Relaxed structures from a DFT study of an O vacancy near the interface of amorphous SiO2 on amorphous InGaZnO4 (model 2)

They can include metastable forms and reference structures, such as a clean host or a free molecule. Learned potentials proposed many of the starting structures, and made any amorphous part.

A periodic cell (Ga20In20O149Si35Zn20), relaxed in HSE06:
244
Lattice="11 0 0 0 11 0 0 0 26.7144" pbc="T T T"
O 6.97 1.398 0.132
In 8.368 5.689 0.07
In 0.018 9.026 0.079
O 3.542 9.055 0.126
Zn 9.036 1.134 0.212
O 7.245 3.89 0.538
Zn 10.728 3.502 0.629
O 6.735 6.866 0.737
O 6.831 9.433 0.917
Zn 5.896 0.1 0.951
O 9.77 10.539 0.986
Ga 2.563 10.52 1.114
Zn 2.702 7.561 1.234
O 9.798 7.84 1.346
Zn 2.362 2.558 1.747
O 4.001 6.253 1.725
O 4.252 0.005 1.814
O 9.517 2.38 1.755
O 1.491 9.164 1.824
O 1.009 4.053 2.04
O 9.079 5.315 2.07
O 1.658 0.846 2.167
In 8.529 9.22 2.267
Zn 10.577 0.736 2.439
Zn 10.738 6.54 2.365
In 7.918 3.411 2.599
In 5.767 6.645 2.602
O 3.536 3.332 2.998
O 1.529 6.822 2.951
In 2.883 5.254 3.211
O 6.623 2.002 3.398
O 7.501 7.624 3.451
Ga 4.581 10.249 3.492
O 8.949 10.802 3.534
O 6.782 5.056 3.64
Ga 1.678 8.574 3.652
O 3.569 8.739 3.749
In 0.105 3.604 3.841
Ga 8.525 5.964 3.819
O 6.376 10.175 3.793
Zn 4.824 2.379 4.045
O 0.169 1.624 4.234
Zn 1.929 0.808 4.291
Ga 7.385 0.65 4.429
O 9.174 4.033 4.383
O 4.464 6.24 4.441
O 10.11 6.67 4.428
O 3.882 0.601 4.534
O 0.956 9.985 4.641
O 1.564 4.633 5.099
Zn 6.917 8.66 5.125
Zn 10.103 0.062 5.151
Ga 5.765 5.125 5.327
Ga 3.745 7.681 5.499
O 4.587 3.642 5.62
O 1.826 7.759 5.562
O 8.648 1.323 5.651
O 5.059 8.976 6.002
Ga 2.784 3.601 6.146
In 0.302 6.328 6.141
O 6.675 6.706 6.113
O 8.358 9.551 6.089
O 6.187 0.947 6.265
O 2.339 1.795 6.27
In 9.041 3.226 6.398
O 7.084 4.207 6.386
In 4.351 0.015 6.541
Ga 1.133 9.461 6.489
O 0.014 10.942 6.932
O 9.598 5.296 7.097
O 3.987 6.646 7.088
Zn 7.878 0.383 7.284
Zn 6.151 2.702 7.268
Ga 7.774 5.778 7.301
O 2.73 9.843 7.317
Ga 0.883 1.476 7.413
O 10.863 2.994 7.429
Zn 5.599 7.698 7.513
O 10.915 8.291 7.459
Ga 9.099 8.821 7.561
O 2.764 4.047 7.917
O 8.035 2.269 8.13
O 1.162 6.095 8.241
O 8.237 7.392 8.308
Ga 3.145 5.828 8.5
O 4.439 0.596 8.616
Zn 0.011 4.525 8.631
O 8.412 10.11 8.766
Zn 3.323 2.43 8.87
O 5.368 3.117 8.982
O 7.135 5.283 9.024
O 1.633 1.394 9.095
O 5.454 8.724 9.063
In 3.594 9.693 9.216
Ga 0.682 7.729 9.257
Ga 5.418 4.859 9.747
O 2.67 7.653 9.692
Ga 8.612 2.724 9.789
Ga 8.642 6.192 9.803
Zn 9.869 10.566 10.003
O 9.47 4.408 10.117
O 0.509 9.491 10.071
O 9.948 1.504 10.16
O 10.282 7.05 10.24
In 7.064 9.059 10.255
In 5.382 1.452 10.358
Ga 0.675 1.982 10.52
O 1.033 3.787 10.85
O 3.67 2.54 10.862
O 7.375 2.195 11.089
O 7.806 7.2 11.139
O 3.419 10.452 11.112
Ga 3.558 7.205 11.313
O 6.098 10.703 11.259
O 8.727 9.787 11.516
Ga 2.75 3.856 11.633
O 5.853 4.838 11.608
In 1.501 10.103 11.788
Zn 10.57 4.709 11.871
O 5.184 7.92 11.941
O 0.87 1.1 12.114
O 3.076 5.624 12.133
In 9.58 7.967 12.214
In 7.613 0.456 12.427
O 2.587 8.255 12.501
Zn 6.831 3.475 12.564
In 6.606 6.455 12.716
O 10.684 6.332 12.844
In 4.314 9.692 12.848
O 2.531 3.47 13.42
Zn 1.255 7.157 13.386
O 0.224 9.095 13.369
O 6.174 1.904 13.457
O 8 4.76 13.516
O 10.284 3.503 13.575
O 8.09 7.608 13.8
O 2.372 10.546 13.843
O 8.947 0.731 13.858
In 0.891 2.155 13.872
In 3.404 5.129 14.224
O 5.566 10.555 14.184
O 5.226 6.226 14.396
Si 9.113 4.13 14.54
Si 1.079 9.903 14.532
Si 5.58 1.079 14.725
O 0.105 0.096 15.057
O 2.117 6.514 15.121
O 4.119 1.625 15.173
Si 9.463 10.995 15.161
Si 8.111 8.12 15.332
O 8.908 9.506 15.328
O 8.29 3.047 15.421
O 3.988 8.25 15.587
O 1.594 2.502 15.709
O 9.801 5.05 15.714
Si 5.256 7.243 15.689
O 6.55 8.16 15.781
O 1.405 8.933 15.777
O 6.534 1.23 16.035
Si 3.12 2.461 16.106
O 3.812 4.037 16.148
Si 2.497 7.792 16.069
O 9.099 0.785 16.51
Si 7.937 1.896 16.485
O 8.817 7.252 16.476
O 5.046 6.249 16.945
Si 9.359 5.856 17.05
Si 4.611 4.771 17.415
O 3.146 1.963 17.629
O 2.556 7.533 17.64
O 5.89 3.924 17.817
O 8.206 5.096 17.889
O 7.937 2.459 17.995
O 10.524 6.186 18.125
O 0.756 0.781 18.407
Si 7.361 3.869 18.496
O 3.635 4.85 18.67
Si 2.027 1.77 18.769
Si 2.567 7.921 19.208
O 1.409 3.177 19.258
O 9.897 9.775 19.254
O 2.983 9.454 19.46
Si 10.87 0.058 19.568
Si 10.838 6.542 19.683
O 1.116 7.519 19.758
O 2.922 1.078 19.93
O 3.633 7.052 20.031
O 7.318 3.905 20.101
Si 3.78 5.462 20.171
O 9.928 1.133 20.348
O 9.685 7.425 20.416
O 0.108 5.136 20.46
Si 2.578 10.618 20.518
Si 1.245 3.989 20.648
Si 9.306 8.991 20.59
O 0.982 10.541 20.64
O 5.224 5.253 20.787
O 2.625 4.751 21.033
O 7.718 9.056 20.953
Si 6.481 4.456 21.374
Si 9.411 0.584 21.791
O 0.976 2.872 21.782
O 9.84 9.975 21.821
O 7.794 0.531 21.903
O 3.233 10.499 21.958
O 5.891 3.237 22.249
O 7.361 5.464 22.24
Si 7.273 10.004 22.224
O 5.684 9.869 22.312
O 10.056 1.506 22.941
Si 4.434 10.602 23.008
Si 0.471 2.264 23.183
O 4.902 1.094 23.384
O 9.633 4.985 23.407
O 8.823 7.39 23.368
Si 8.27 5.867 23.511
Si 5.328 2.622 23.611
O 7.878 9.716 23.708
O 1.397 1.222 24.028
O 3.974 3.355 24.176
O 0.478 3.479 24.228
O 0.952 5.998 24.295
Si 8.893 8.643 24.39
O 3.923 9.891 24.351
Si 10.786 4.891 24.507
O 6.475 2.804 24.75
O 3.238 7.343 24.793
O 7.551 5.613 24.903
O 10.328 9.137 24.857
Si 2.08 6.373 25.391
Si 4.025 8.648 25.364
O 5.604 8.306 25.467
Si 1.226 1.274 25.656
Si 3.481 3.519 25.704
O 8.182 8.153 25.792
O 2.792 4.963 25.902
O 10.231 4.898 26.048
O 10.808 1.831 26.191
O 2.393 2.375 26.245
O 1.563 10.822 26.27
Si 6.37 2.861 26.37
O 1.341 7.146 26.597
Si 6.767 8.213 26.552
O 4.771 3.157 26.658

A periodic cell (Ga40In40O299Si70Zn40, charge +2), relaxed in HSE06:
489
Lattice="11 11 0 -11 11 0 0 0 26.7144" pbc="T T T"
In -2.639 5.704 0.043
In 0.018 9.052 0.048
In -2.675 16.669 0.009
O -7.454 9.092 0.121
O 3.562 9.074 0.126
O 6.954 12.429 0.149
In -0.012 20.071 0.061
Zn -1.997 12.148 0.2
Zn 9.006 12.186 0.19
O -4.061 12.396 0.155
O -3.767 3.917 0.547
O -3.779 14.891 0.521
Zn -0.277 3.532 0.613
Zn -0.294 14.516 0.603
O -4.264 6.88 0.723
O 6.742 6.878 0.715
O -4.181 9.444 0.908
O 6.83 9.444 0.904
Zn 5.878 11.095 0.904
O -1.236 10.559 0.97
O 9.731 10.592 0.971
Zn -5.145 11.088 0.957
Ga -8.454 10.545 1.07
Ga 2.569 10.538 1.091
Zn 2.703 7.586 1.209
Zn 2.69 18.598 1.216
O -1.192 7.859 1.316
O -1.19 18.923 1.377
Zn 2.348 2.618 1.701
O 4 6.287 1.71
O -1.502 13.401 1.746
Zn 2.351 13.596 1.702
O 3.986 17.288 1.709
O -1.477 2.426 1.765
O 1.489 9.185 1.799
O 4.247 11.043 1.801
O -6.801 11.069 1.818
O 1.479 20.203 1.807
O 0.994 4.118 2.03
O 0.993 15.092 2.003
O -1.937 16.36 2.023
O -1.932 5.351 2.056
O -9.404 11.899 2.092
O 1.647 11.873 2.136
In -2.459 9.235 2.233
Zn -0.242 6.542 2.297
In 8.528 9.294 2.273
Zn -0.254 17.548 2.279
Zn -0.465 0.786 2.415
Zn -0.424 11.768 2.395
In -3.071 3.465 2.607
In -5.244 6.681 2.572
In 5.771 6.708 2.567
In -3.094 14.456 2.581
O 1.512 17.844 2.945
O 1.525 6.846 2.968
O -7.516 14.362 3.01
O 3.49 14.354 3.001
In 2.904 5.303 3.21
In 2.881 16.29 3.197
O -3.535 7.686 3.432
O 7.491 7.697 3.436
O -4.407 13.077 3.412
O 6.63 13.084 3.431
Ga -6.484 10.326 3.507
Ga 4.592 10.313 3.485
O -2.058 10.823 3.515
O -4.216 5.114 3.644
Ga 1.652 8.612 3.616
O 8.965 10.888 3.555
O -4.215 16.128 3.617
Ga 1.632 19.599 3.623
O -7.474 8.797 3.738
O 3.543 8.817 3.741
In 0.125 3.657 3.84
Ga -2.489 6.033 3.782
O -4.687 10.254 3.763
O 6.391 10.258 3.777
In 0.118 14.644 3.809
Ga -2.477 17.034 3.761
Zn 4.82 13.443 4.021
Zn -9.095 11.761 4.082
Zn -6.207 13.451 4.067
Zn 1.936 11.821 4.197
O 0.196 12.669 4.229
O 0.257 1.702 4.304
O -1.815 15.075 4.335
O -1.792 4.104 4.404
O 4.479 6.342 4.41
O -0.927 6.796 4.358
Ga -3.615 11.681 4.357
O 4.459 17.296 4.421
O -0.904 17.732 4.389
O -7.217 11.679 4.545
O 3.868 11.662 4.515
Ga 7.39 11.734 4.457
O 0.948 10.023 4.606
O 0.92 21.02 4.606
Zn -4.197 8.72 5.069
Zn 6.927 8.75 5.093
Zn -0.892 11.168 5.117
O 1.566 15.66 5.097
O 1.547 4.703 5.171
Zn 10.125 11.197 5.16
Ga -5.217 16.236 5.306
Ga 5.762 16.182 5.322
Ga 3.747 7.793 5.441
Ga -7.284 7.742 5.456
O 1.802 7.803 5.588
O -2.401 12.359 5.609
O 4.588 14.697 5.606
O -6.441 14.797 5.602
O 1.795 18.818 5.558
O 8.656 12.424 5.684
O -6.013 9.056 6.001
O 5.049 9.081 5.971
In 0.189 6.394 6.059
O -4.365 6.781 6.127
O 6.705 6.782 6.119
O 8.323 9.63 6.128
O -2.843 9.665 6.08
Ga 2.796 14.639 6.147
In 0.271 17.377 6.077
Ga 2.818 3.786 6.249
O -4.907 12.044 6.275
O 6.18 11.996 6.277
In -1.967 14.264 6.326
O -3.897 15.287 6.333
O -3.921 4.275 6.399
O 2.424 12.817 6.358
In -1.916 3.327 6.46
Ga 1.114 9.507 6.45
In 4.293 11.123 6.54
Ga 1.123 20.527 6.461
In -6.738 11.151 6.584
O -8.384 12.984 6.661
O 0.023 10.996 6.886
O -10.92 11.061 6.907
O 4.045 6.737 7.022
O -1.397 16.328 7.05
O 3.94 17.698 7.044
O -1.454 5.401 7.053
Zn 6.186 13.747 7.24
Zn -4.878 13.794 7.177
Ga -3.249 5.867 7.298
O -0.267 8.386 7.338
O 2.71 9.826 7.336
O -8.309 9.949 7.334
Zn 7.882 11.435 7.303
Zn -3.219 11.466 7.261
Ga -3.211 16.805 7.301
Zn 5.668 7.816 7.448
Ga 0.893 12.511 7.403
O -0.142 14.013 7.362
Ga 0.968 1.532 7.467
O -0.054 3.071 7.478
Zn -5.47 7.764 7.489
Ga -2.064 8.903 7.487
O -0.107 19.398 7.457
Ga -1.934 19.87 7.583
O 2.779 15.116 7.915
O 2.612 4.383 8.047
O -2.962 13.345 8.059
O 1.026 6.361 8.213
O 8.079 13.322 8.169
O 1.062 17.15 8.177
Ga 2.901 6.219 8.284
O -2.737 18.396 8.322
O -2.826 7.484 8.39
Ga 2.947 16.945 8.36
Zn -0.05 15.558 8.533
O 4.409 11.611 8.629
O -5.877 14.47 8.639
Zn 0.622 4.409 8.689
O -6.546 11.58 8.737
O 8.403 10.144 8.806
O -2.595 10.181 8.759
Zn -7.58 13.499 8.793
Zn 3.288 13.477 8.882
O -3.879 5.313 9.011
O 5.549 8.79 9.02
O 5.397 14.1 8.97
Ga 0.261 7.839 9.113
O -5.591 8.655 9.122
O 1.582 12.448 9.11
O -3.723 16.242 9.06
In -7.422 9.664 9.223
In 3.664 9.654 9.184
O -9.3 12.521 9.17
Ga 0.66 18.873 9.224
O 2.557 18.786 9.601
O 3.116 7.402 9.698
Ga -2.374 13.762 9.723
O 4.094 16.742 9.844
Ga -2.259 17.23 9.812
Ga -2.406 2.699 9.87
Ga -2.401 6.081 9.887
Ga 5.614 15.677 9.891
O 0.476 9.46 10.004
Ga -4.921 15.167 9.993
O 0.524 20.646 10.043
In -3.841 8.947 10.124
Zn -1.197 10.602 10.068
Zn 9.818 10.583 10.077
O -1.43 15.424 10.089
O -1.051 1.512 10.257
O -0.805 6.987 10.279
In 7.071 9.026 10.326
O -1.129 12.53 10.258
O -0.678 18.168 10.255
O -1.722 4.363 10.4
In 5.375 12.414 10.353
Ga 0.663 1.987 10.567
Ga 0.635 12.974 10.56
In -5.963 12.098 10.697
O -3.942 13.663 10.743
O 1.033 3.842 10.77
O 3.719 13.583 10.841
O -7.15 13.738 10.822
O 1.06 14.732 10.967
O 3.383 10.38 11.066
O -4.645 10.648 11.141
O 7.328 13.11 11.129
O -3.236 7.131 11.19
O -7.411 10.478 11.227
Ga 3.611 18.039 11.177
O -3.135 18.166 11.167
O 6.021 10.663 11.319
Ga 3.708 7.168 11.421
O -2.205 9.648 11.547
O 8.681 9.776 11.568
Ga 2.725 3.851 11.652
Ga 2.775 14.836 11.691
O 5.916 15.733 11.716
O -5.15 15.853 11.698
In 1.488 10.024 11.761
In -9.441 10.107 11.758
Zn -0.517 4.644 11.947
Zn -0.428 15.646 11.903
O 5.296 7.937 12.006
O 1.026 1.136 12.141
O 3.14 5.586 12.15
O -5.868 7.796 12.06
O 0.854 12.012 12.106
In -1.415 7.858 12.272
O 2.954 16.614 12.29
In -1.362 18.968 12.256
O 2.535 19.188 12.31
O 2.629 8.221 12.484
In 7.534 11.38 12.532
Zn -4.11 14.406 12.633
In -3.504 10.922 12.741
Zn 6.941 14.403 12.661
In -4.388 6.401 12.784
In 4.351 9.727 12.824
O -0.308 17.279 12.847
In -4.297 17.432 12.766
O -0.263 6.275 12.881
In -6.818 9.394 13.066
Zn 1.41 17.876 13.198
O -4.844 12.795 13.35
O 0.204 20.147 13.256
O 2.509 3.447 13.42
Zn 1.317 7.106 13.39
O 0.268 9.047 13.355
O 2.682 14.314 13.454
O -2.924 15.683 13.515
O -0.701 3.445 13.639
O -2.947 4.736 13.598
O 6.194 12.896 13.561
O -0.642 14.422 13.608
O -2.924 7.611 13.845
O 2.401 10.529 13.821
O -2.835 18.568 13.836
In 0.891 2.115 13.94
O -8.586 10.396 13.872
O -2.092 11.595 13.92
O 8.954 11.692 13.888
In 0.986 13.071 13.872
O -5.343 10.487 14.082
In 3.459 5.074 14.242
O 5.65 10.525 14.176
In 3.477 15.991 14.302
O 5.276 6.189 14.394
O -5.718 6.124 14.46
Si 1.123 9.859 14.518
Si 1.049 20.806 14.49
Si -1.851 4.089 14.626
Si -1.814 15.062 14.56
Si -5.397 12.027 14.682
Si 5.627 12.024 14.805
O -10.851 11.053 15.038
O 2.18 6.469 15.125
O 0.132 11.034 15.061
O 2.149 17.393 15.094
Si -1.496 10.911 15.23
Si 9.501 10.963 15.184
O -6.859 12.527 15.152
O 4.157 12.499 15.278
Si -2.904 8.064 15.4
O -2.049 9.42 15.431
O 8.969 9.466 15.367
O -2.666 13.979 15.415
Si -2.837 19.083 15.369
O -2.683 3.017 15.508
O -7.037 8.185 15.472
O 4.034 8.219 15.581
O 1.655 2.455 15.741
Si -5.749 7.191 15.707
Si 5.3 7.212 15.687
O 1.643 13.438 15.725
O -1.156 15.995 15.729
O 1.332 19.785 15.697
O -1.127 5.011 15.769
O 6.593 8.131 15.783
O -4.483 8.155 15.798
O 1.451 8.885 15.752
O -4.42 12.169 15.965
Si 2.469 18.696 16.014
O 3.892 3.962 16.129
Si 2.549 7.756 16.073
O 6.599 12.141 16.099
Si -7.819 13.397 16.123
Si 3.156 13.381 16.168
O 3.879 14.95 16.192
O -2.279 7.132 16.526
O 9.179 11.759 16.539
Si -3.031 12.839 16.485
O -2.159 18.193 16.506
O -1.866 11.732 16.552
Si 7.985 12.838 16.554
O 5.083 6.206 16.929
O -5.998 6.237 16.978
Si -1.591 5.804 17.11
Si -1.606 16.798 17.069
Si 4.646 4.735 17.415
Si 4.652 15.729 17.453
O 2.595 7.532 17.645
O -7.787 12.909 17.644
O 2.582 18.528 17.59
O 3.159 12.928 17.696
O -5.09 14.886 17.845
O 5.975 14.944 17.822
O -2.756 16.017 17.889
O -2.658 4.988 17.992
O -3.081 13.388 17.991
O -0.418 6.242 18.126
O 7.948 13.374 18.068
O -0.446 17.14 18.137
O -10.212 11.77 18.39
O 0.759 11.774 18.427
Si -3.615 14.809 18.512
Si -3.585 3.806 18.558
O 3.631 4.842 18.632
O 3.666 15.777 18.694
Si -8.937 12.746 18.772
Si 2.018 12.764 18.82
O 1.453 3.163 19.24
Si 2.611 7.926 19.217
Si 2.586 18.908 19.167
O -1.109 20.781 19.229
O -1.114 9.769 19.26
O 1.403 14.184 19.274
O -7.992 9.439 19.423
O 3.023 9.46 19.471
Si 10.885 11.047 19.545
Si -0.127 11.038 19.581
Si -0.117 6.559 19.699
Si -0.145 17.541 19.688
O 1.134 18.518 19.717
O 1.163 7.53 19.778
O -8.064 12.053 19.945
O 3.68 7.04 20.017
O 2.894 12.083 19.998
O 3.648 18.027 19.979
Si 3.809 5.448 20.138
O -3.635 14.839 20.114
O -3.674 3.849 20.154
Si 3.795 16.444 20.175
O -1.039 1.137 20.327
O 0.148 5.134 20.439
O -1.279 7.425 20.436
O -1.054 12.128 20.359
O -1.299 18.436 20.401
Si -8.414 10.581 20.503
Si 2.577 10.6 20.543
O 0.123 16.152 20.491
Si 1.28 3.983 20.627
Si -1.689 8.984 20.605
O -10.01 10.497 20.604
O 0.981 10.487 20.636
Si -1.691 19.999 20.573
Si 1.251 14.997 20.666
O -5.732 16.213 20.701
O 5.245 16.26 20.778
O 7.721 9.062 20.938
O 2.664 4.74 21.013
O -3.278 9.041 20.959
O 2.638 15.752 21.048
Si -4.493 15.441 21.353
Si 6.483 15.458 21.394
O 0.998 2.876 21.765
O -1.163 9.977 21.833
O 9.846 9.985 21.802
Si -1.592 11.586 21.796
Si 9.422 11.596 21.766
O 0.973 13.88 21.794
O -7.781 10.442 21.95
O -3.211 11.532 21.885
O 7.804 11.544 21.873
O 3.217 10.469 21.987
O -3.636 5.486 22.231
Si -3.733 10.007 22.213
Si 7.276 10.02 22.201
O -3.625 16.486 22.187
O -5.321 9.871 22.299
O 5.686 9.898 22.297
O -5.102 14.259 22.259
O 5.873 14.26 22.275
O -0.943 1.526 22.915
O -0.957 12.514 22.947
Si -6.576 10.6 22.988
Si 4.436 10.613 23.009
Si 0.471 2.282 23.162
Si 0.457 13.274 23.188
O -6.131 12.107 23.332
O -2.168 18.402 23.349
O -1.367 5.006 23.393
O -2.174 7.411 23.361
O 4.884 12.111 23.383
O -1.374 15.993 23.387
Si -2.728 5.889 23.499
Si -2.734 16.883 23.471
Si -5.688 13.622 23.599
Si 5.306 13.636 23.627
O -3.137 9.734 23.705
O 7.875 9.729 23.689
O -9.613 12.239 24.017
O 1.387 12.234 24.03
O 0.479 3.498 24.208
O -7.038 14.36 24.167
O 3.952 14.369 24.187
O 0.465 14.489 24.235
O 0.953 6.019 24.283
O 0.937 17.016 24.293
Si -2.113 8.667 24.378
O -7.072 9.916 24.351
O 3.945 9.914 24.366
Si -2.104 19.659 24.366
Si -0.212 4.911 24.489
Si -0.226 15.905 24.492
O 3.239 7.362 24.796
O -0.679 9.169 24.839
O -4.552 13.774 24.754
O 6.45 13.82 24.769
O -3.483 16.621 24.847
O 3.215 18.368 24.802
O -0.675 20.167 24.836
O -3.454 5.63 24.886
Si 2.078 6.389 25.381
Si -6.982 8.668 25.356
Si 4.038 8.661 25.361
Si 2.058 17.394 25.394
O -5.407 8.308 25.46
O 5.614 8.311 25.456
Si 1.2 1.297 25.639
Si 3.467 3.532 25.69
Si 1.214 12.287 25.653
Si 3.463 14.545 25.71
O -2.82 8.174 25.782
O -2.803 19.158 25.774
O 2.785 4.978 25.896
O 2.769 15.985 25.91
O -0.769 4.92 26.034
O -0.794 15.915 26.031
O -0.216 1.861 26.179
O 2.367 2.397 26.24
O -9.469 10.839 26.245
O -0.206 12.835 26.195
O 1.558 10.832 26.26
O 2.376 13.393 26.253
Si -4.661 13.849 26.37
Si 6.348 13.89 26.385
Si -4.238 8.227 26.536
Si 6.783 8.228 26.534
O 1.336 7.159 26.591
O 1.315 18.165 26.602
O -6.256 14.161 26.659
O 4.749 14.189 26.676
